Relaxed structures from a DFT study of these cases:
- MoF6 adsorbed on bare cubic TaN(100), distorted
- the reaction MoF6 → MoF5* + F* on bare cubic TaN(100), distorted

They can include metastable forms and reference structures, such as a clean host or a free molecule. Learned potentials proposed many of the starting structures, and made any amorphous part.

A slab (F6MoN48Ta48), relaxed in r2SCAN+rVV10 with the first 32 atoms held:
103
Lattice="12.4087 0 0 0 12.4087 0 0 0 22.5" pbc="T T F"
N 0 0 6
N 3.102 0 6
N 6.204 0 6
N 9.306 0 6
Ta 1.551 1.551 6
Ta 4.653 1.551 6
Ta 7.755 1.551 6
Ta 10.858 1.551 6
N 0 3.102 6
N 3.102 3.102 6
N 6.204 3.102 6
N 9.306 3.102 6
Ta 1.551 4.653 6
Ta 4.653 4.653 6
Ta 7.755 4.653 6
Ta 10.858 4.653 6
N 0 6.204 6
N 3.102 6.204 6
N 6.204 6.204 6
N 9.306 6.204 6
Ta 1.551 7.755 6
Ta 4.653 7.755 6
Ta 7.755 7.755 6
Ta 10.858 7.755 6
N 0 9.306 6
N 3.102 9.306 6
N 6.204 9.306 6
N 9.306 9.306 6
Ta 1.551 10.858 6
Ta 4.653 10.858 6
Ta 7.755 10.858 6
Ta 10.858 10.858 6
Ta 9.15 0.001 8.121
N 4.634 1.346 8.108
N 10.852 1.378 8.147
N 1.637 1.714 8.108
N 7.778 1.734 8.125
Ta 3.328 3.102 8.134
Ta 9.486 3.103 8.105
N 1.636 4.49 8.108
N 7.777 4.471 8.125
N 10.853 4.827 8.147
N 4.634 4.858 8.108
Ta 9.15 6.202 8.121
Ta 2.91 6.259 8.146
N 4.652 7.58 8.075
N 10.851 7.565 8.113
N 7.762 7.938 8.122
N 1.52 7.96 8.072
Ta 9.465 9.307 8.115
N 1.519 10.653 8.072
N 7.761 10.675 8.121
N 4.652 11.033 8.075
N 10.851 11.048 8.113
Ta 2.91 12.354 8.146
Ta 0.159 0 8.205
Ta 6.08 3.102 8.223
Ta 12.352 3.102 8.215
Ta 0.16 6.204 8.205
Ta 6.321 6.214 8.247
Ta 3.258 9.307 8.234
Ta 6.026 9.306 8.223
Ta 6.321 12.399 8.247
Ta 12.27 9.307 8.265
Ta 7.683 1.492 10.214
Ta 1.439 1.648 10.225
Ta 4.749 1.573 10.206
Ta 11.001 1.672 10.247
Ta 11.001 4.533 10.247
Ta 1.438 4.557 10.225
Ta 4.748 4.63 10.206
Ta 7.684 4.713 10.214
Ta 7.659 7.664 10.207
Ta 10.942 7.841 10.205
Ta 10.943 10.773 10.205
Ta 7.659 10.949 10.207
N 3.103 0.077 10.314
N 3.103 6.128 10.314
Ta 1.489 7.706 10.271
Ta 4.75 7.715 10.292
Ta 1.489 10.908 10.271
Ta 4.751 10.899 10.292
N 9.307 0.007 10.36
N 3.141 3.102 10.4
N 9.326 3.102 10.366
N 9.307 6.197 10.359
N 9.308 9.307 10.362
N 12.36 0.03 10.52
N 12.36 6.175 10.521
N 6.28 9.307 10.524
N 6.272 3.102 10.624
N 0.048 9.306 10.587
N 3.124 9.307 10.587
N 6.191 0.052 10.683
N 6.191 6.152 10.681
N 0.022 3.102 10.968
F 1.771 7.711 12.301
F 4.479 7.768 12.321
F 4.477 10.849 12.321
F 1.769 10.904 12.301
Mo 3.096 9.308 12.737
F 1.869 9.308 14.154
F 4.269 9.31 14.205

A slab (F6MoN48Ta48), relaxed in r2SCAN+rVV10 with the first 32 atoms held:
103
Lattice="12.4087 0 0 0 12.4087 0 0 0 22.5" pbc="T T F"
N 0 0 6
N 3.102 0 6
N 6.204 0 6
N 9.306 0 6
Ta 1.551 1.551 6
Ta 4.653 1.551 6
Ta 7.755 1.551 6
Ta 10.858 1.551 6
N 0 3.102 6
N 3.102 3.102 6
N 6.204 3.102 6
N 9.306 3.102 6
Ta 1.551 4.653 6
Ta 4.653 4.653 6
Ta 7.755 4.653 6
Ta 10.858 4.653 6
N 0 6.204 6
N 3.102 6.204 6
N 6.204 6.204 6
N 9.306 6.204 6
Ta 1.551 7.755 6
Ta 4.653 7.755 6
Ta 7.755 7.755 6
Ta 10.858 7.755 6
N 0 9.306 6
N 3.102 9.306 6
N 6.204 9.306 6
N 9.306 9.306 6
Ta 1.551 10.858 6
Ta 4.653 10.858 6
Ta 7.755 10.858 6
Ta 10.858 10.858 6
N 4.598 1.366 8.103
N 10.833 1.4 8.141
N 1.608 1.742 8.106
N 7.78 1.729 8.146
Ta 9.443 3.147 8.117
N 1.606 4.471 8.105
N 7.73 4.511 8.075
N 10.889 4.831 8.136
N 4.672 4.857 8.063
Ta 2.925 6.203 8.147
Ta 9.177 6.199 8.142
N 4.673 7.548 8.063
N 10.885 7.575 8.136
N 1.605 7.935 8.104
N 7.736 7.891 8.077
Ta 9.445 9.263 8.116
N 1.608 10.665 8.106
N 7.78 10.676 8.147
N 4.598 11.038 8.103
N 10.834 11.009 8.141
Ta 9.159 12.407 8.107
Ta 0.149 -0.001 8.185
Ta 2.883 -0.001 8.158
Ta 3.332 3.13 8.164
Ta 6.056 3.117 8.205
Ta 12.333 3.105 8.233
Ta 0.174 6.203 8.188
Ta 3.332 9.274 8.165
Ta 6.057 9.287 8.204
Ta 12.332 9.303 8.231
Ta 6.294 12.407 8.219
Ta 6.332 6.202 8.377
Ta 7.625 1.424 10.242
Ta 4.779 1.453 10.222
Ta 1.432 1.63 10.221
Ta 10.979 1.674 10.238
Ta 1.436 4.575 10.222
Ta 10.995 4.557 10.235
Ta 1.436 7.832 10.221
Ta 10.996 7.849 10.234
Ta 10.979 10.731 10.238
Ta 1.432 10.775 10.221
Ta 4.779 10.953 10.222
Ta 7.625 10.982 10.242
Ta 4.696 4.629 10.272
Ta 7.746 4.704 10.301
N 3.06 6.203 10.302
N 9.398 6.204 10.332
Ta 7.742 7.699 10.303
Ta 4.699 7.772 10.274
N 9.297 12.407 10.342
N 3.121 3.063 10.365
N 9.327 3.089 10.351
N 3.123 9.341 10.366
N 9.327 9.314 10.35
N 3.067 12.407 10.355
N 6.255 3.067 10.496
N 0 6.203 10.546
N 6.255 9.338 10.493
N 12.364 12.407 10.523
N 6.182 6.199 10.75
N 0.026 3.101 10.908
N 0.026 9.305 10.909
N 6.187 12.407 10.941
F 4.637 4.802 12.323
F 7.778 4.852 12.346
F 4.663 7.603 12.325
F 7.751 7.556 12.349
Mo 6.187 6.185 12.841
F 6.186 4.946 14.245
F 6.181 7.373 14.288

A slab (F6MoN48Ta48), relaxed in r2SCAN+rVV10 with the first 32 atoms held:
103
Lattice="12.4087 0 0 0 12.4087 0 0 0 22.5" pbc="T T F"
N 0 0 6
N 3.102 0 6
N 6.204 0 6
N 9.306 0 6
Ta 1.551 1.551 6
Ta 4.653 1.551 6
Ta 7.755 1.551 6
Ta 10.858 1.551 6
N 0 3.102 6
N 3.102 3.102 6
N 6.204 3.102 6
N 9.306 3.102 6
Ta 1.551 4.653 6
Ta 4.653 4.653 6
Ta 7.755 4.653 6
Ta 10.858 4.653 6
N 0 6.204 6
N 3.102 6.204 6
N 6.204 6.204 6
N 9.306 6.204 6
Ta 1.551 7.755 6
Ta 4.653 7.755 6
Ta 7.755 7.755 6
Ta 10.858 7.755 6
N 0 9.306 6
N 3.102 9.306 6
N 6.204 9.306 6
N 9.306 9.306 6
Ta 1.551 10.858 6
Ta 4.653 10.858 6
Ta 7.755 10.858 6
Ta 10.858 10.858 6
Ta 2.899 0.001 8.137
N 4.64 1.348 8.105
N 10.856 1.381 8.123
N 1.56 1.741 8.114
N 7.745 1.722 8.1
Ta 3.289 3.089 8.141
Ta 9.46 3.093 8.121
N 1.571 4.459 8.12
N 7.754 4.477 8.138
N 4.6 4.833 8.111
N 10.834 4.827 8.146
Ta 2.888 6.203 8.127
Ta 9.137 6.204 8.112
N 4.604 7.572 8.112
N 10.838 7.578 8.141
N 1.568 7.947 8.117
N 7.75 7.928 8.141
Ta 3.292 9.314 8.137
Ta 9.46 9.308 8.122
N 1.566 10.663 8.111
N 7.751 10.68 8.11
N 10.852 11.023 8.112
N 4.634 11.056 8.107
Ta 9.135 12.407 8.101
Ta 6.06 3.092 8.228
Ta 0.125 6.201 8.225
Ta 6.287 6.202 8.234
Ta 6.064 9.317 8.234
Ta 0.14 12.406 8.201
Ta 12.282 3.099 8.266
Ta 12.281 9.31 8.263
Ta 6.347 12.404 8.269
Ta 1.453 1.59 10.206
Ta 4.717 1.598 10.199
Ta 10.95 4.568 10.237
Ta 1.459 4.653 10.218
Ta 4.743 4.697 10.221
Ta 7.634 4.757 10.232
Ta 1.462 7.746 10.213
Ta 4.746 7.715 10.222
Ta 7.632 7.657 10.234
Ta 10.948 7.843 10.231
Ta 1.457 10.834 10.202
Ta 4.72 10.803 10.201
N 9.331 0.001 10.271
Ta 7.658 1.476 10.293
Ta 10.939 1.637 10.297
N 9.287 3.13 10.325
N 9.285 9.279 10.325
Ta 10.938 10.772 10.292
Ta 7.664 10.947 10.298
N 3.053 0.001 10.354
N 3.122 3.121 10.399
N 3.067 6.204 10.396
N 9.293 6.205 10.357
N 3.122 9.288 10.395
N 0.002 0.004 10.469
N 6.224 3.128 10.574
N 12.357 6.205 10.606
N 6.232 9.287 10.589
N 6.062 12.407 10.596
N 0.063 3.133 10.746
N 0.072 9.275 10.713
N 6.151 6.204 10.827
F 7.968 1.319 12.289
F 10.666 11.048 12.284
F 10.638 1.315 12.358
F 8 11.143 12.363
Mo 9.335 0.007 13.272
F 8.186 0.403 14.682
F 10.523 12.026 14.653

A slab (F6MoN48Ta48), relaxed in r2SCAN+rVV10 with the first 32 atoms held:
103
Lattice="12.4087 0 0 0 12.4087 0 0 0 22.5" pbc="T T F"
N 0 0 6
N 3.102 0 6
N 6.204 0 6
N 9.306 0 6
Ta 1.551 1.551 6
Ta 4.653 1.551 6
Ta 7.755 1.551 6
Ta 10.858 1.551 6
N 0 3.102 6
N 3.102 3.102 6
N 6.204 3.102 6
N 9.306 3.102 6
Ta 1.551 4.653 6
Ta 4.653 4.653 6
Ta 7.755 4.653 6
Ta 10.858 4.653 6
N 0 6.204 6
N 3.102 6.204 6
N 6.204 6.204 6
N 9.306 6.204 6
Ta 1.551 7.755 6
Ta 4.653 7.755 6
Ta 7.755 7.755 6
Ta 10.858 7.755 6
N 0 9.306 6
N 3.102 9.306 6
N 6.204 9.306 6
N 9.306 9.306 6
Ta 1.551 10.858 6
Ta 4.653 10.858 6
Ta 7.755 10.858 6
Ta 10.858 10.858 6
N 4.608 1.347 8.11
N 10.862 1.37 8.138
N 1.616 1.734 8.092
N 7.83 1.686 8.129
Ta 9.495 3.103 8.102
N 1.62 4.455 8.103
N 7.798 4.472 8.132
N 4.625 4.828 8.105
N 10.855 4.837 8.145
Ta 9.16 6.231 8.133
N 4.616 7.568 8.106
N 7.757 7.934 8.143
N 1.553 7.953 8.05
Ta 3.303 9.312 8.148
Ta 12.211 9.321 8.084
Ta 9.464 9.357 8.117
N 1.55 10.648 8.062
N 7.715 10.694 8.134
N 4.641 11.041 8.109
Ta 9.213 12.323 8.117
Ta 6.315 0.004 8.232
Ta 3.327 3.091 8.151
Ta 6.089 3.079 8.176
Ta 12.328 3.1 8.219
Ta 0.157 6.198 8.199
Ta 2.913 6.209 8.186
Ta 6.316 6.202 8.213
N 10.862 7.607 8.166
Ta 6.048 9.296 8.189
Ta 0.153 12.398 8.224
Ta 2.915 12.39 8.189
N 10.902 11.008 8.345
Ta 4.74 1.497 10.219
Ta 7.63 1.451 10.226
Ta 1.468 1.604 10.22
Ta 10.992 1.652 10.235
Ta 11.01 4.523 10.242
Ta 1.469 4.554 10.219
Ta 4.759 4.716 10.221
Ta 7.645 4.764 10.234
Ta 1.527 7.639 10.152
Ta 4.761 7.652 10.212
Ta 1.567 10.942 10.165
Ta 4.757 10.936 10.214
N 9.285 0.053 10.268
N 9.337 3.101 10.338
N 9.31 6.175 10.336
Ta 7.618 7.641 10.3
N 0.105 9.29 10.258
N 3.144 9.293 10.339
N 9.21 9.349 10.27
Ta 7.619 10.975 10.294
N 3.147 3.099 10.388
Ta 10.872 7.822 10.386
N 6.17 9.292 10.445
N 3.096 0.038 10.472
N 6.24 3.109 10.53
N 3.084 6.154 10.457
N 12.398 6.176 10.515
N 0.007 12.405 10.571
Ta 10.971 10.741 10.659
N 6.135 0.055 10.856
N 0.056 3.086 10.89
N 6.152 6.153 10.896
F 8.17 7.957 12.296
F 7.921 10.498 12.299
F 10.767 7.595 12.447
Mo 9.711 9.362 12.394
F 10.115 11.446 12.439
F 11.706 9.914 12.552
F 9.763 9.396 14.302

A slab (F6MoN48Ta48), relaxed in r2SCAN+rVV10 with the first 32 atoms held:
103
Lattice="12.4087 0 0 0 12.4087 0 0 0 22.5" pbc="T T F"
N 0 0 6
N 3.102 0 6
N 6.204 0 6
N 9.306 0 6
Ta 1.551 1.551 6
Ta 4.653 1.551 6
Ta 7.755 1.551 6
Ta 10.858 1.551 6
N 0 3.102 6
N 3.102 3.102 6
N 6.204 3.102 6
N 9.306 3.102 6
Ta 1.551 4.653 6
Ta 4.653 4.653 6
Ta 7.755 4.653 6
Ta 10.858 4.653 6
N 0 6.204 6
N 3.102 6.204 6
N 6.204 6.204 6
N 9.306 6.204 6
Ta 1.551 7.755 6
Ta 4.653 7.755 6
Ta 7.755 7.755 6
Ta 10.858 7.755 6
N 0 9.306 6
N 3.102 9.306 6
N 6.204 9.306 6
N 9.306 9.306 6
Ta 1.551 10.858 6
Ta 4.653 10.858 6
Ta 7.755 10.858 6
Ta 10.858 10.858 6
N 4.633 4.859 8.036
Ta 2.929 0.02 8.145
Ta 9.15 0.002 8.127
N 10.857 1.353 8.139
N 1.586 1.734 8.102
N 7.738 1.722 8.063
Ta 3.326 3.097 8.147
Ta 6.038 3.126 8.129
Ta 9.475 3.082 8.109
N 1.584 4.45 8.093
N 7.794 4.479 8.138
N 10.836 4.811 8.142
Ta 2.9 6.184 8.146
Ta 9.147 6.206 8.141
N 4.653 7.552 8.123
N 10.87 7.555 8.147
N 1.599 7.914 8.105
N 7.736 7.917 8.125
Ta 3.298 9.292 8.123
Ta 9.471 9.262 8.112
N 1.614 10.682 8.108
N 7.784 10.67 8.106
N 4.631 11.05 8.111
N 10.833 11.008 8.135
Ta 6.328 0.023 8.238
N 4.662 1.4 8.241
Ta 12.318 3.087 8.228
Ta 0.146 6.181 8.199
Ta 6.068 9.307 8.239
Ta 12.337 9.294 8.219
Ta 0.143 12.395 8.207
Ta 6.341 6.163 8.287
Ta 7.783 1.426 10.223
Ta 1.46 1.562 10.202
Ta 10.997 1.632 10.233
Ta 10.992 4.531 10.235
Ta 1.446 4.596 10.204
Ta 4.684 4.69 10.231
Ta 7.697 7.714 10.218
Ta 1.44 7.827 10.226
Ta 4.757 7.796 10.219
Ta 10.994 7.855 10.247
Ta 10.983 10.74 10.238
Ta 1.436 10.769 10.222
Ta 4.722 10.762 10.206
Ta 7.687 10.88 10.189
N 3.102 3.064 10.338
N 9.344 3.098 10.302
Ta 7.671 4.751 10.337
N 3.073 6.215 10.328
N 3.055 12.361 10.314
N 9.359 12.356 10.346
N 6.226 3.056 10.407
N 9.317 6.188 10.37
N 3.122 9.286 10.43
N 9.323 9.295 10.389
N 6.144 12.343 10.548
N 12.384 6.2 10.555
N 6.157 6.272 10.61
N 12.379 12.38 10.562
Ta 4.717 1.533 10.677
N 6.264 9.301 10.659
N 0.055 3.082 10.834
N 0.022 9.294 10.925
F 7.83 1.735 12.171
F 4.76 4.535 12.194
F 7.39 4.305 12.357
F 4.183 1.223 12.553
Mo 5.878 2.688 12.649
F 6.346 1.339 13.87
F 4.819 3.227 14.103

A slab (F6MoN48Ta48), relaxed in r2SCAN+rVV10 with the first 32 atoms held:
103
Lattice="12.4087 0 0 0 12.4087 0 0 0 22.5" pbc="T T F"
N 0 0 6
N 3.102 0 6
N 6.204 0 6
N 9.306 0 6
Ta 1.551 1.551 6
Ta 4.653 1.551 6
Ta 7.755 1.551 6
Ta 10.858 1.551 6
N 0 3.102 6
N 3.102 3.102 6
N 6.204 3.102 6
N 9.306 3.102 6
Ta 1.551 4.653 6
Ta 4.653 4.653 6
Ta 7.755 4.653 6
Ta 10.858 4.653 6
N 0 6.204 6
N 3.102 6.204 6
N 6.204 6.204 6
N 9.306 6.204 6
Ta 1.551 7.755 6
Ta 4.653 7.755 6
Ta 7.755 7.755 6
Ta 10.858 7.755 6
N 0 9.306 6
N 3.102 9.306 6
N 6.204 9.306 6
N 9.306 9.306 6
Ta 1.551 10.858 6
Ta 4.653 10.858 6
Ta 7.755 10.858 6
Ta 10.858 10.858 6
N 4.625 1.361 8.105
N 10.864 1.373 8.139
N 1.616 1.743 8.1
N 7.799 1.717 8.136
Ta 9.484 3.102 8.1
N 1.615 4.46 8.1
N 7.797 4.484 8.138
N 4.623 4.841 8.104
N 10.864 4.831 8.139
Ta 9.164 6.234 8.115
N 4.631 7.565 8.112
N 7.75 7.924 8.146
N 1.578 7.956 8.079
Ta 3.326 9.308 8.137
Ta 9.472 9.307 8.114
N 1.574 10.656 8.078
N 7.749 10.688 8.145
N 4.635 11.048 8.112
Ta 9.167 12.375 8.115
Ta 6.32 -0.001 8.231
Ta 3.332 3.101 8.151
Ta 6.082 3.101 8.187
Ta 12.325 3.102 8.225
Ta 0.159 6.207 8.208
Ta 2.914 6.208 8.162
Ta 6.317 6.204 8.229
N 10.875 7.593 8.172
Ta 6.063 9.306 8.194
Ta 12.249 9.305 8.182
N 10.88 11.017 8.175
Ta 0.162 12.407 8.206
Ta 2.916 12.403 8.164
Ta 7.643 1.444 10.232
Ta 4.752 1.501 10.216
Ta 1.469 1.615 10.213
Ta 10.997 1.667 10.233
Ta 10.996 4.535 10.234
Ta 1.469 4.589 10.213
Ta 4.752 4.703 10.217
Ta 7.641 4.76 10.234
Ta 1.502 7.689 10.174
Ta 4.768 7.67 10.215
Ta 1.508 10.925 10.173
Ta 4.765 10.94 10.214
N 9.305 0.042 10.289
N 9.332 3.101 10.339
N 9.303 6.16 10.288
Ta 7.628 7.643 10.308
N 3.157 9.306 10.319
N 9.239 9.304 10.291
Ta 7.629 10.967 10.306
N 3.084 0.024 10.431
N 3.148 3.102 10.389
N 3.083 6.181 10.427
Ta 10.925 7.805 10.393
N 0.144 9.309 10.444
Ta 10.921 10.805 10.399
N 12.405 0.031 10.527
N 6.244 3.101 10.541
N 12.404 6.169 10.531
N 6.186 9.306 10.461
N 6.143 0.05 10.858
N 0.063 3.102 10.865
N 6.142 6.152 10.866
F 8.108 8.004 12.281
F 8.109 10.613 12.28
F 10.523 7.347 12.357
Mo 9.794 9.309 12.406
F 10.53 11.271 12.363
F 11.6 9.305 13.027
F 9.42 9.319 14.28
